Relaxed point defects in SnGe2O6 (C2/c)

Each is one defect in a periodic cell, named by the atoms that it adds and removes. Nearby atoms may have rearranged, and its site needn't be the most stable one. Unless it was free, the lattice is the bulk crystal's, which may come from another functional.

One interstitial Cu atom (CuGe16O48Sn8, charge +1), loosely relaxed in r2SCAN:
73
Lattice="-9.9923 0 0.1738 -1.7813 9.0602 5.3143 1.7813 9.0602 -5.3143" pbc="T T T"
O -4.585 9.175 -4.856
O -7.349 8.379 -4.349
Ge -1.688 8.273 -3.958
Ge -5.623 8.285 -3.77
Sn -8.664 9.983 -3.755
O -5.229 6.591 -3.726
O -0.221 11.155 -3.535
O 0.025 8.365 -3.331
O -0.421 4.831 -2.621
O -2.744 8.753 -2.642
O -5.467 8.994 -2.183
O -3.165 5.151 -1.945
O -3.17 14.244 -1.908
O -8.242 9.699 -1.715
O -2.965 11.51 -1.688
O -7.987 7.019 -1.41
Sn -4.492 3.609 -1.321
Ge -1.485 5.314 -1.295
Ge -2.59 9.86 -1.298
Sn -4.533 12.676 -1.318
Ge -1.489 14.289 -1.26
Ge -7.53 14.382 -1.323
Ge -7.495 5.354 -1.239
O -6.147 2.532 -1.068
Sn -9.574 8.177 -1.067
Ge -6.545 9.867 -1.112
O -6.159 11.564 -1.076
O -1.108 6.959 -0.891
O -5.804 5.188 -0.69
O -5.84 14.233 -0.707
O -0.905 9.718 -0.639
O -0.944 15.856 -0.635
O -8.568 4.391 -0.258
O -8.605 13.495 -0.248
O -3.644 0.323 0.019
O -1.308 4.202 0.048
O -3.65 9.39 0.023
O -1.332 13.179 0.093
O -6.363 9.147 0.47
O -4.064 3.878 0.723
O -4.107 12.936 0.723
O -3.836 6.611 0.927
O -9.119 8.453 0.954
O -3.838 15.681 0.967
O -8.808 2.01 1.283
Ge -3.47 8.256 1.34
Sn -5.407 14.515 1.336
Ge -8.404 3.703 1.351
Ge -2.379 3.741 1.361
Sn -5.383 5.446 1.354
Sn -0.481 9.974 1.404
O -8.888 11.155 1.407
Ge -2.451 12.736 1.391
Ge -8.424 12.821 1.355
Cu -10.32 15.458 1.442
O -7.022 6.57 1.559
Ge -7.421 8.268 1.555
O -2.065 11.102 1.825
O -6.715 3.899 1.958
O -1.785 8.38 2.004
O -6.74 12.97 1.962
O -9.483 4.592 2.409
O -9.424 13.907 2.368
O -2.215 4.858 2.71
O -4.496 8.63 2.722
O -7.237 9.019 3.123
O -10.021 9.695 3.606
O -4.744 11.461 3.573
O -9.717 7.014 3.939
Ge -4.367 9.822 4.003
Sn -11.326 8.141 4.198
Ge -8.323 9.895 4.188
O -2.685 9.644 4.668

One interstitial Cu atom (CuGe16O48Sn8, charge +3), loosely relaxed in r2SCAN:
73
Lattice="-9.9923 0 0.1738 -1.7813 9.0602 5.3143 1.7813 9.0602 -5.3143" pbc="T T T"
O -7.405 8.24 -4.374
Ge -1.767 8.357 -3.997
Sn 1.302 10.054 -3.982
Ge -5.617 8.255 -3.771
O -0.327 11.106 -3.606
O -0.003 8.387 -3.464
O -5.262 6.599 -3.422
O -2.801 9.093 -2.803
O -7.767 13.318 -2.595
O -5.478 9.415 -2.485
O -0.485 13.655 -2.282
O -0.432 4.5 -2.225
O -8.286 6.626 -2.132
O -3.22 5.17 -1.81
O -8.182 9.561 -1.832
O -3.266 14.326 -1.817
Ge -7.605 5.108 -1.354
Sn 0.423 8.111 -1.387
O -2.884 11.692 -1.447
Ge -2.55 9.976 -1.311
Sn -4.517 3.606 -1.228
Sn -4.601 12.7 -1.199
Ge -7.592 14.4 -1.228
Ge -1.62 14.377 -1.196
Ge -1.558 5.309 -1.135
Ge -6.515 9.844 -1.128
O -1.164 7.002 -1.033
O -6.081 2.449 -0.82
O -0.852 9.691 -0.778
O -6.146 11.501 -0.759
O -5.933 5.168 -0.675
O -0.899 15.982 -0.706
O -5.913 14.237 -0.567
O -3.678 9.278 -0.147
O -8.635 4.821 0.031
O -6.359 8.634 0.131
O -8.65 13.877 0.097
O -6.428 17.811 0.177
O -1.355 4.445 0.37
O -1.401 13.988 0.557
O -4.148 3.902 0.829
O -9.08 8.333 0.797
O -4.071 13.026 0.83
O -8.708 11.024 0.916
O -8.873 2.079 1.079
O -3.822 6.56 1.097
O -3.882 15.72 1.148
Cu -0.439 15.686 1.093
Ge -3.459 8.259 1.253
Ge -8.343 12.668 1.346
Ge -8.467 3.751 1.43
Sn -5.476 5.456 1.388
Sn -10.336 9.976 1.393
O -1.912 11.195 1.377
Ge -2.485 3.735 1.497
Ge -7.405 8.216 1.491
Ge -2.438 12.827 1.536
Sn -5.447 14.538 1.467
O -7.053 6.556 1.846
O -1.764 8.48 1.891
O -6.717 12.93 2.047
O -6.78 3.881 2.071
O -4.466 8.758 2.609
O -9.516 13.05 2.626
O -7.196 9.315 2.834
O -9.932 9.763 3.452
O -9.778 6.995 3.73
O -4.678 11.55 3.706
Sn -11.246 8.278 4.046
Ge -4.349 9.865 3.956
Ge -8.241 9.859 4.136
O -2.649 9.675 4.613
O -5.488 9.279 5.158

One interstitial Cu atom (CuGe16O48Sn8, charge -1), loosely relaxed in r2SCAN:
73
Lattice="-9.9923 0 0.1738 -1.7813 9.0602 5.3143 1.7813 9.0602 -5.3143" pbc="T T T"
O -7.289 8.39 -4.48
Ge -1.671 8.254 -4.054
Sn -8.626 9.94 -3.895
Ge -5.607 8.261 -3.811
O -0.224 11.101 -3.657
O -5.217 6.633 -3.35
O 0.018 8.412 -3.436
O -2.782 9.036 -2.937
O -5.465 9.44 -2.514
O -7.785 13.217 -2.479
O -0.473 4.534 -2.228
O -0.534 13.322 -2.168
O -3.264 5.169 -1.757
O -8.219 9.749 -1.8
O -3.249 14.201 -1.759
O -8.004 6.933 -1.677
O -2.978 11.515 -1.452
Sn 0.452 8.117 -1.382
Ge -2.587 9.821 -1.381
Cu 0.383 11.689 -1.329
Sn -4.607 3.6 -1.171
Ge -7.613 5.308 -1.195
Ge -6.513 9.827 -1.151
Ge -7.547 14.432 -1.215
O -1.126 16.037 -1.162
Ge -1.584 5.349 -1.136
O -1.201 7.047 -1.053
Sn -4.588 12.647 -1.138
Ge -1.571 14.361 -1.137
O -0.869 9.737 -0.798
O -6.121 2.407 -0.662
O -6.133 11.459 -0.687
O -5.933 5.177 -0.538
O -5.896 14.235 -0.535
O -3.655 8.98 -0.272
O -6.352 8.645 0.14
O -8.654 14.086 0.132
O -6.336 17.707 0.137
O -8.674 4.916 0.16
O -1.382 4.601 0.446
O -1.361 13.632 0.444
O -9.078 8.457 0.829
O -9.041 11.338 0.765
O -4.179 3.86 0.885
O -4.142 12.938 0.91
O -8.902 2.119 1.003
O -3.823 6.512 1.239
O -3.824 15.616 1.166
Ge -3.445 8.215 1.293
Sn -0.439 9.988 1.302
Ge -8.502 12.891 1.426
Ge -8.509 3.745 1.467
Ge -2.498 3.708 1.455
Sn -5.498 5.445 1.514
Ge -7.405 8.282 1.511
Ge -2.46 12.791 1.538
Sn -5.453 14.512 1.51
O -2.078 11.094 1.611
O -1.757 8.415 1.886
O -7.009 6.664 2.004
O -6.836 3.889 2.134
O -6.822 12.935 2.088
O -4.558 9.049 2.377
O -7.279 9.528 2.755
O -9.543 13.184 2.815
O -9.975 9.73 3.515
O -9.725 6.983 3.59
Ge -4.34 9.864 3.915
O -4.718 11.568 3.885
Sn -11.285 8.128 4.096
Ge -8.289 9.845 4.174
O -2.656 9.671 4.533
O -5.442 9.079 5.041

One interstitial Cu atom (CuGe16O48Sn8, charge +2, atomic moments summing to 1 μB), loosely relaxed in r2SCAN:
73
Lattice="-9.9923 0 0.1738 -1.7813 9.0602 5.3143 1.7813 9.0602 -5.3143" pbc="T T T"
O -4.589 9.249 -4.816
O -7.348 8.368 -4.297
Ge -1.711 8.292 -3.971
Sn -8.66 10.026 -3.752
O -5.226 6.615 -3.725
Ge -5.592 8.315 -3.739
Cu -8.564 6.595 -3.646
O -0.211 11.184 -3.504
O 0.037 8.338 -3.362
O -0.425 4.848 -2.645
O -2.731 8.745 -2.623
O -5.464 8.988 -2.134
O -3.159 5.151 -1.96
O -3.141 14.258 -1.896
O -8.174 6.882 -1.74
O -8.231 9.663 -1.72
O -2.988 11.504 -1.705
Sn -4.475 3.607 -1.341
Ge -7.492 5.275 -1.305
Ge -1.482 5.318 -1.3
Ge -2.611 9.865 -1.284
Sn -4.527 12.698 -1.322
Ge -7.522 14.387 -1.336
Sn 0.393 8.207 -1.227
Ge -1.468 14.232 -1.209
O -6.149 2.545 -1.128
Ge -6.54 9.904 -1.094
O -6.176 11.602 -1.099
O -1.107 6.963 -0.892
O -5.814 5.198 -0.734
O -5.833 14.254 -0.717
O -0.921 9.726 -0.623
O -0.81 15.725 -0.44
O -8.582 4.419 -0.265
O -8.607 13.48 -0.287
O -3.64 0.377 0.036
O -1.315 4.199 0.039
O -3.647 9.408 0.06
O -1.342 13.083 0.105
O -6.378 9.206 0.499
O -4.064 3.885 0.707
O -4.112 12.939 0.723
O -3.834 6.614 0.89
O -9.111 8.429 0.942
O -3.842 15.701 0.943
O -8.796 2.027 1.282
Ge -8.397 3.726 1.349
Sn -5.372 5.454 1.341
Ge -8.403 12.774 1.296
Sn -5.407 14.526 1.327
Ge -2.381 3.766 1.366
O -7.016 6.586 1.446
Ge -3.464 8.243 1.351
Sn -0.49 9.964 1.426
O -8.875 11.111 1.377
Ge -2.473 12.696 1.415
Ge -7.414 8.281 1.568
O -2.076 11.076 1.89
O -6.743 12.979 1.942
O -6.708 3.926 1.951
O -1.782 8.352 2.036
O -9.444 13.865 2.284
O -9.48 4.633 2.381
O -2.227 4.898 2.712
O -4.469 8.57 2.767
O -7.247 8.959 3.168
O -4.733 11.45 3.536
O -10.018 9.69 3.623
O -9.707 7.022 3.964
Ge -4.365 9.819 3.998
Sn -11.316 8.13 4.228
Ge -8.318 9.902 4.197
O -2.69 9.6 4.693

One interstitial H atom (Ge16HO48Sn8, charge +1), loosely relaxed in r2SCAN:
73
Lattice="-9.9923 0 0.1738 -1.7813 9.0602 5.3143 1.7813 9.0602 -5.3143" pbc="T T T"
O -4.691 9.438 -4.834
O -7.334 8.443 -4.461
Ge -1.609 8.127 -3.96
Sn 1.288 9.908 -3.952
Ge -5.624 8.295 -3.901
O -0.415 10.93 -3.749
O 0.06 8.31 -3.33
O -2.767 8.749 -2.794
O -0.329 13.485 -2.478
O -0.442 4.5 -2.4
O -5.538 8.736 -2.221
O -3.199 5.132 -1.853
O -3.111 14.123 -1.895
O -8.237 9.674 -1.755
O -2.913 11.434 -1.683
Ge -2.563 9.756 -1.373
Sn -4.592 3.647 -1.254
O -7.9 7.046 -1.26
Sn -4.478 12.586 -1.297
Ge -1.413 14.27 -1.295
O -6.283 2.635 -1.164
Ge -1.498 5.24 -1.217
Ge -7.555 5.348 -1.179
Ge -6.525 9.763 -1.18
O -6.08 11.446 -1.176
Sn -9.54 8.113 -1.096
O -1.027 15.947 -1.105
O -1.105 6.913 -0.972
Ge -7.379 14.706 -0.918
O -0.878 9.649 -0.738
O -5.706 14.196 -0.652
O -5.855 5.229 -0.602
O -3.668 9.136 -0.164
O -8.573 13.719 -0.107
O -8.678 4.607 -0.048
O -1.275 13.371 0.2
O -1.368 4.301 0.263
O -6.366 9.139 0.437
O -4.21 3.849 0.799
O -4.09 12.83 0.761
O -9.113 8.458 0.936
O -3.796 6.548 1.146
O -6.895 15.684 1.104
O -8.882 11.189 1.22
O -3.677 15.476 1.194
Ge -2.542 3.556 1.342
Ge -3.446 8.248 1.325
Sn -0.451 9.983 1.298
O -9.013 2.161 1.382
Sn -5.443 5.487 1.44
Ge -2.404 12.736 1.388
Ge -8.481 12.86 1.429
Sn -5.322 14.418 1.408
Ge -8.516 3.807 1.491
Ge -7.423 8.324 1.562
O -2.088 11.041 1.567
O -7.02 6.64 1.751
O -1.755 8.399 1.922
O -6.822 3.965 2.043
O -6.769 13.029 2.017
O -4.548 8.928 2.506
O -9.509 13.739 2.535
O -9.506 4.731 2.729
H -10.5 4.555 2.776
O -7.288 9.149 3.1
O -10.093 9.813 3.533
O -9.624 7.226 3.875
O -4.832 11.47 3.901
Sn -1.361 8.211 3.952
Ge -4.423 9.783 4.021
Ge -8.413 9.989 4.144
O -2.722 9.657 4.631
O -5.451 8.92 5.146

One interstitial H atom (Ge16HO48Sn8, charge -1), loosely relaxed in r2SCAN:
73
Lattice="-9.9923 0 0.1738 -1.7813 9.0602 5.3143 1.7813 9.0602 -5.3143" pbc="T T T"
O -4.673 9.149 -5.068
O -7.402 8.419 -4.447
Ge -1.703 8.323 -4.04
Sn 1.321 9.983 -3.984
Ge -5.67 8.299 -3.943
O -5.29 6.602 -3.751
O -0.241 11.183 -3.681
O -0.018 8.453 -3.4
O -2.798 9.07 -2.9
O -0.472 4.576 -2.412
O -5.492 9.004 -2.344
O -0.483 13.73 -2.344
O -3.239 5.251 -1.874
O -3.298 14.276 -1.875
O -8.242 9.685 -1.768
O -8.008 6.952 -1.486
O -2.941 11.569 -1.467
Sn 0.417 8.144 -1.355
Ge -2.581 9.862 -1.359
Ge -7.547 5.285 -1.283
Ge -1.549 5.331 -1.267
Sn -4.572 12.685 -1.253
Sn -4.507 3.674 -1.235
Ge -6.53 9.796 -1.194
Ge -7.641 14.236 -1.175
Ge -1.627 14.489 -1.243
O -1.189 7.022 -1.128
O -6.127 11.482 -1.027
O -5.998 2.457 -0.826
O -0.906 9.673 -0.769
O -5.851 5.197 -0.661
O -5.911 14.209 -0.652
O -8.612 4.46 -0.161
O -3.68 9.078 -0.243
O -8.505 13.121 -0.13
O -1.351 4.554 0.282
O -1.441 13.68 0.289
O -6.383 9.022 0.368
H -10.019 11.682 0.698
O -4.095 3.96 0.817
O -9.161 8.455 0.834
O -4.156 12.984 0.777
O -3.88 15.7 1.073
O -3.892 6.651 1.231
O -8.833 2.039 1.317
Ge -3.461 8.339 1.325
Ge -8.44 3.73 1.411
Sn -5.468 5.463 1.388
O -7.141 6.514 1.428
Ge -2.472 12.778 1.39
Sn -5.465 14.533 1.381
Ge -2.414 3.809 1.455
Ge -7.49 8.229 1.477
Sn -10.405 10.117 1.467
Ge -8.371 12.496 1.512
O -2.21 11.07 1.612
O -1.766 8.454 1.904
O -6.752 3.881 2.02
O -8.335 10.77 2
O -6.701 12.965 2.053
O -4.544 9.164 2.433
O -9.535 4.535 2.516
O -9.449 13.455 2.526
O -7.335 8.647 3.156
O -10.054 9.692 3.512
O -4.636 11.66 3.839
Sn -1.364 8.19 3.948
Ge -8.285 9.927 3.933
Ge -4.296 9.958 3.964
O -9.919 6.836 4.089
O -3.043 7.127 4.202
O -2.63 9.785 4.593
O -5.405 9.237 5.111

One interstitial Be atom (BeGe16O48Sn8, charge +2), loosely relaxed in r2SCAN:
73
Lattice="-9.9923 0 0.1738 -1.7813 9.0602 5.3143 1.7813 9.0602 -5.3143" pbc="T T T"
O -4.611 9.405 -4.846
O -7.303 8.46 -4.339
Ge -1.712 8.364 -3.938
Ge -5.586 8.432 -3.756
O -5.173 6.738 -3.701
Sn -8.676 9.982 -3.729
O -0.282 11.119 -3.577
O -0.019 8.436 -3.311
O -2.812 8.828 -2.651
O -0.415 4.784 -2.547
O -5.451 9.213 -2.198
O -3.167 5.19 -1.931
O -3.273 14.284 -1.897
O -8.27 9.725 -1.688
O -2.984 11.564 -1.514
O -7.98 7.062 -1.406
Sn -4.466 3.638 -1.336
Ge -1.494 5.328 -1.26
Ge -7.561 5.39 -1.313
Sn 0.393 8.183 -1.274
Ge -2.647 9.867 -1.252
Sn -4.63 12.662 -1.274
Ge -1.612 14.312 -1.319
Ge -7.558 14.443 -1.282
Ge -6.592 9.882 -1.05
O -1.138 6.982 -0.9
O -6.246 11.587 -0.871
O -5.87 5.169 -0.736
O -5.886 14.253 -0.667
O -0.953 9.705 -0.638
O -0.634 15.612 -0.507
O -8.598 4.444 -0.265
O -3.705 0.381 0.013
O -3.696 9.319 0.05
O -8.65 13.734 -0.015
O -1.341 4.243 0.105
O -1.31 13.421 0.225
O -6.385 9.036 0.467
O -4.136 3.849 0.713
O -4.094 13.027 0.73
Be -10.006 14.449 0.73
O -9.17 8.412 0.942
O -3.865 6.543 1.038
O -3.81 15.76 0.966
O -8.904 11.1 1.185
O -8.889 2.078 1.26
Sn -5.478 5.42 1.319
Sn -5.384 14.627 1.347
Ge -2.446 3.701 1.352
Ge -8.482 3.761 1.355
Ge -3.502 8.211 1.383
Sn -0.507 9.92 1.381
Ge -8.312 12.684 1.449
Ge -2.484 12.747 1.435
O -7.119 6.505 1.582
Ge -7.485 8.211 1.555
O -2.067 11.102 1.735
O -6.661 13.019 1.946
O -6.782 3.873 1.988
O -1.822 8.359 2.062
O -9.438 13.893 2.264
O -9.551 4.541 2.518
O -2.283 4.733 2.769
O -4.503 8.572 2.79
O -7.286 8.95 3.128
O -10.044 9.745 3.576
O -4.718 11.477 3.567
O -9.692 7.076 3.927
O -7.945 11.632 3.885
Ge -4.393 9.827 4.014
Ge -8.337 9.932 4.13
Sn -11.308 8.179 4.261
O -2.727 9.583 4.699

One interstitial Be atom (BeGe16O48Sn8), loosely relaxed in r2SCAN:
73
Lattice="-9.9923 0 0.1738 -1.7813 9.0602 5.3143 1.7813 9.0602 -5.3143" pbc="T T T"
O -4.597 8.92 -4.957
O -7.421 8.343 -4.278
Be 1.329 7.256 -3.964
Ge -1.704 8.26 -4.036
Sn 1.326 10.23 -3.961
Ge -5.651 8.226 -3.747
O -5.293 6.532 -3.576
O 0.071 8.334 -3.486
O -0.281 11.273 -3.406
O -2.705 8.751 -2.688
O -0.458 4.722 -2.529
O -5.427 9.183 -2.304
O -8.256 6.78 -2.202
O -3.204 5.176 -1.892
O -8.2 9.653 -1.779
O -2.999 11.517 -1.76
O -3.166 14.287 -1.821
Ge -7.57 5.267 -1.471
Ge -2.578 9.883 -1.352
Sn -4.542 3.636 -1.252
Sn -4.541 12.693 -1.291
Ge -7.567 14.368 -1.273
Ge -1.52 5.302 -1.244
Sn -9.555 8.137 -1.126
Ge -6.523 9.864 -1.106
Ge -1.52 14.328 -1.058
O -1.133 6.97 -0.954
O -6.144 2.505 -0.861
O -6.159 11.551 -0.918
O -5.922 5.235 -0.726
O -0.896 9.699 -0.7
O -5.879 14.225 -0.651
O -0.836 15.798 -0.24
O -8.635 4.926 -0.108
O -8.651 13.59 -0.121
O -3.665 0.347 -0.03
O -3.661 9.421 -0.032
O -1.369 13.057 0.138
O -1.346 4.269 0.17
O -6.359 8.809 0.289
O -4.104 3.958 0.79
O -4.116 12.908 0.77
O -3.889 6.647 0.86
O -9.112 8.321 0.916
O -3.858 15.656 0.943
O -8.795 2.172 1.035
O -8.756 10.943 1.113
Ge -8.427 3.868 1.301
Ge -3.47 8.275 1.284
Ge -8.386 12.632 1.32
Sn -5.433 5.508 1.383
Sn -5.431 14.486 1.385
Ge -2.438 3.877 1.502
Sn -10.441 9.932 1.522
Ge -2.472 12.651 1.464
Ge -7.429 8.27 1.583
O -7.027 6.6 1.844
O -2.071 11.004 1.846
O -1.777 8.328 1.941
O -6.755 3.951 1.982
O -6.747 12.908 2.002
O -9.552 4.446 2.526
O -9.541 13.173 2.545
O -4.469 8.652 2.698
O -2.264 5.042 2.838
O -7.196 9.253 3.014
O -9.995 9.682 3.57
O -4.746 11.527 3.6
O -9.727 7.003 3.939
Sn -1.358 8.134 3.987
Ge -4.366 9.873 3.965
Ge -8.32 9.887 4.218
O -2.695 9.666 4.66

One interstitial Be atom (BeGe16O48Sn8, charge +1, atomic moments summing to 0.8 μB), relaxed in r2SCAN:
73
Lattice="-9.9923 0 0.1738 -1.7813 9.0602 5.3143 1.7813 9.0602 -5.3143" pbc="T T T"
O -4.599 8.914 -4.979
O -7.422 8.345 -4.281
Be 1.329 7.249 -3.969
Ge -1.71 8.259 -4.031
Sn 1.328 10.214 -3.964
Ge -5.64 8.231 -3.755
O -5.287 6.539 -3.576
O 0.076 8.338 -3.488
O -0.263 11.27 -3.428
O -2.705 8.759 -2.686
O -0.456 4.717 -2.53
O -5.43 9.204 -2.324
O -8.262 6.784 -2.188
O -3.204 5.174 -1.891
O -8.203 9.65 -1.792
O -3.169 14.284 -1.822
O -3.001 11.517 -1.739
Ge -7.572 5.267 -1.455
Sn -4.539 3.637 -1.251
Ge -1.517 5.304 -1.253
Sn 0.435 8.146 -1.313
Ge -2.584 9.88 -1.344
Sn -4.545 12.694 -1.283
Ge -7.573 14.366 -1.261
Ge -6.522 9.868 -1.116
Ge -1.518 14.329 -1.07
O -1.121 6.974 -0.973
O -6.136 2.501 -0.869
O -6.162 11.551 -0.915
O -5.921 5.23 -0.718
O -0.895 9.693 -0.701
O -5.882 14.226 -0.644
O -0.835 15.813 -0.265
O -8.633 4.917 -0.094
O -8.652 13.601 -0.102
O -3.659 0.343 -0.024
O -3.658 9.404 -0.025
O -1.367 13.082 0.142
O -1.343 4.285 0.167
O -6.371 8.794 0.261
O -4.104 3.954 0.789
O -4.119 12.911 0.771
O -3.889 6.639 0.882
O -9.111 8.323 0.89
O -8.811 2.169 1.048
O -3.856 15.653 0.96
O -8.766 10.949 1.117
Ge -8.433 3.865 1.317
Ge -3.471 8.269 1.296
Ge -8.39 12.636 1.333
Sn -5.435 5.498 1.388
Sn -5.434 14.484 1.389
Ge -2.432 3.876 1.489
Sn -10.441 9.929 1.518
Ge -2.471 12.656 1.459
Ge -7.428 8.263 1.565
O -7.026 6.596 1.835
O -2.065 11.006 1.826
O -6.758 3.948 1.991
O -1.78 8.33 1.965
O -6.748 12.914 2.01
O -9.554 4.441 2.541
O -9.54 13.184 2.557
O -4.463 8.655 2.71
O -2.264 5.025 2.833
O -7.2 9.25 2.991
O -9.993 9.677 3.563
O -4.741 11.528 3.615
O -9.745 6.999 3.939
Sn -1.351 8.146 3.995
Ge -4.367 9.874 3.973
Ge -8.312 9.886 4.202
O -2.689 9.664 4.666

One interstitial B atom (BGe16O48Sn8, charge +3), loosely relaxed in r2SCAN:
73
Lattice="-9.9923 0 0.1738 -1.7813 9.0602 5.3143 1.7813 9.0602 -5.3143" pbc="T T T"
O -4.69 9.306 -4.855
Ge -1.717 8.251 -3.963
O -7.099 10.954 -4.048
Sn 1.13 10.11 -3.834
O -5.23 6.563 -3.701
Ge -5.565 8.369 -3.721
O -0.408 11.226 -3.505
O -0.039 8.445 -3.302
O -2.875 8.726 -2.719
O -0.382 4.767 -2.562
O -5.553 8.942 -2.112
O -3.175 5.121 -1.944
O -3.234 14.183 -1.904
O -8.294 9.71 -1.715
O -2.983 11.464 -1.692
Ge -7.441 14.486 -1.446
O -6.175 2.521 -1.296
Sn -4.478 3.584 -1.267
Ge -1.487 5.279 -1.286
Ge -2.661 9.796 -1.333
Sn -4.547 12.601 -1.336
Ge -1.566 14.375 -1.251
Ge -7.504 5.457 -1.152
O -7.981 7.103 -1.23
Sn 0.345 8.17 -1.25
O -1.182 6.957 -0.964
Ge -6.62 9.864 -1.048
O -6.212 11.553 -1.029
O -1.179 16.037 -0.891
O -5.817 5.176 -0.674
O -0.98 9.688 -0.679
O -5.836 14.216 -0.711
O -8.538 4.308 -0.316
O -3.674 0.274 -0.006
O -3.752 9.312 -0.048
O -1.299 4.278 0.143
O -1.267 13.342 0.144
O -8.437 14.187 0.139
O -6.45 9.148 0.528
O -4.071 12.895 0.697
O -4.113 3.912 0.759
O -9.187 8.494 0.942
O -3.852 15.649 0.973
O -8.949 16.635 0.995
O -3.894 6.599 1.053
O -9.058 11.281 1.163
Ge -8.438 3.607 1.316
Ge -3.549 8.276 1.343
Sn -5.323 14.4 1.335
B -8.436 15.261 1.275
Ge -2.436 3.845 1.412
Sn -5.449 5.433 1.388
Sn -0.565 9.955 1.358
Ge -8.376 12.806 1.397
Ge -2.402 12.773 1.369
O -7.145 6.494 1.544
Ge -7.512 8.205 1.556
O -2.102 11.111 1.755
O -6.771 3.828 1.944
O -6.693 12.903 1.942
O -1.851 8.398 1.961
O -9.056 14.314 2.287
O -9.522 4.369 2.512
O -4.565 8.808 2.668
O -2.181 4.845 2.828
O -7.332 8.869 3.164
O -10.093 9.709 3.581
O -9.698 7.076 3.682
O -4.661 11.508 3.751
Sn -1.393 8.077 3.945
Ge -4.323 9.826 4.058
Ge -8.381 9.885 4.113
O -2.629 9.603 4.782

One interstitial B atom (BGe16O48Sn8, charge +1), loosely relaxed in r2SCAN:
73
Lattice="-9.9923 0 0.1738 -1.7813 9.0602 5.3143 1.7813 9.0602 -5.3143" pbc="T T T"
O -4.656 8.963 -4.883
O -7.457 8.593 -4.471
Ge -1.568 8.272 -4.098
Sn 1.274 10.125 -3.999
Ge -5.864 8.342 -3.755
O -0.288 11.2 -3.474
O -6.083 6.604 -3.437
O 0.059 8.529 -3.393
O -2.711 8.679 -2.8
O -0.312 4.577 -2.48
O -5.497 9.096 -2.239
O -3.234 14.229 -1.883
O -3.01 5.25 -1.763
O -8.254 9.78 -1.771
O -3.076 11.454 -1.72
O -7.905 7.143 -1.468
Sn 0.424 8.236 -1.383
Ge -2.657 9.792 -1.44
Sn -4.253 3.77 -1.254
Sn -4.583 12.685 -1.261
Ge -1.324 5.245 -1.206
Ge -1.596 14.442 -1.167
Ge -7.547 14.471 -1.215
Ge -6.593 9.932 -1.124
Ge -7.455 5.542 -1.04
O -6.229 11.618 -1.044
O -0.946 6.911 -0.93
O -5.818 14.322 -0.879
O -1.2 16.11 -0.877
O -0.976 9.683 -0.758
O -5.784 5.08 -0.621
O -8.588 4.533 -0.182
O -3.72 9.188 -0.172
O -3.698 0.345 -0.088
O -1.219 4.235 0.238
O -1.324 13.344 0.163
O -8.522 13.963 0.233
O -6.448 9.241 0.475
O -4.119 13.002 0.73
O -4.046 3.852 0.805
O -3.386 15.651 0.807
O -9.182 8.421 0.852
O -3.878 6.559 1.029
O -8.852 2.128 1.243
O -7.068 6.519 1.194
O -9.056 11.127 1.164
Ge -3.537 8.24 1.276
Sn -0.607 9.887 1.268
Sn -5.237 14.853 1.28
Ge -8.502 3.818 1.439
Sn -5.406 5.38 1.423
Ge -7.496 8.207 1.415
Ge -2.468 12.751 1.369
B -8.528 14.578 1.447
Ge -2.366 3.818 1.508
O -2.167 11.047 1.614
O -1.855 8.354 1.929
O -6.786 3.911 1.982
O -6.708 12.832 2.145
Ge -8.294 12.132 2.309
O -9.178 13.786 2.522
O -9.622 4.528 2.605
O -4.61 8.788 2.557
O -2.243 4.888 2.881
O -7.344 8.736 3.081
O -10.097 9.699 3.507
O -4.657 11.527 3.588
Ge -4.382 9.855 3.924
O -9.771 7.101 3.963
Sn -1.446 8.186 3.975
O -7.97 11.373 3.953
Ge -8.425 9.609 4.136
O -2.714 9.773 4.572

One interstitial B atom (BGe16O48Sn8, charge +2, atomic moments summing to 0.8 μB), loosely relaxed in r2SCAN:
73
Lattice="-9.9923 0 0.1738 -1.7813 9.0602 5.3143 1.7813 9.0602 -5.3143" pbc="T T T"
O -4.629 9.077 -4.885
O -7.439 8.476 -4.41
Ge -1.733 8.318 -4.046
Sn 1.265 10.053 -4.007
Ge -5.794 8.401 -3.761
O -5.602 6.581 -3.647
O -0.284 11.169 -3.548
O -0.053 8.479 -3.418
O -2.858 8.762 -2.767
O -0.355 4.66 -2.521
O -0.4 13.887 -2.424
O -5.542 9.059 -2.182
O -3.105 5.194 -1.86
O -3.223 14.24 -1.861
O -8.312 9.788 -1.788
O -3.04 11.488 -1.673
O -7.923 7.175 -1.533
Sn 0.372 8.22 -1.405
Ge -2.685 9.813 -1.372
Ge -1.398 5.28 -1.251
Sn -4.569 12.678 -1.276
Sn -4.321 3.629 -1.205
Ge -1.548 14.388 -1.182
Ge -7.555 14.476 -1.205
Ge -6.651 9.968 -1.138
O -6.249 11.653 -1.105
O -1.076 6.957 -0.984
Ge -7.398 5.671 -0.871
O -1.192 16.059 -0.861
O -0.997 9.679 -0.74
O -5.861 14.288 -0.65
O -5.736 5.064 -0.605
O -8.542 4.525 -0.2
O -3.743 0.327 -0.113
O -3.754 9.235 -0.101
O -1.253 4.281 0.189
O -1.31 13.315 0.173
O -8.51 14.011 0.278
O -6.509 9.354 0.494
O -4.097 12.921 0.741
O -4.038 3.825 0.84
O -9.2 8.387 0.831
O -3.81 15.693 0.935
O -3.819 6.544 1.033
O -7.005 6.557 1.023
O -9.074 11.158 1.099
O -8.865 2.099 1.241
Ge -3.52 8.234 1.305
Sn -0.585 9.877 1.288
Ge -8.494 3.788 1.414
Sn -5.347 5.374 1.43
Ge -7.506 8.231 1.381
Ge -2.429 12.715 1.39
Sn -5.322 14.491 1.387
Ge -2.341 3.795 1.485
B -8.388 14.658 1.464
O -2.144 11.028 1.683
O -6.794 3.971 2.014
O -1.84 8.344 1.953
O -6.651 12.905 2.081
Ge -8.322 12.256 2.176
O -9.025 13.996 2.524
O -9.556 4.582 2.586
O -4.622 8.747 2.577
O -7.356 8.625 3.079
O -10.065 9.698 3.515
O -4.625 11.509 3.605
O -7.87 11.389 3.825
Ge -4.373 9.821 3.936
O -9.747 7.102 3.968
Sn -1.433 8.156 3.989
Ge -8.372 9.63 4.09
O -2.704 9.715 4.588
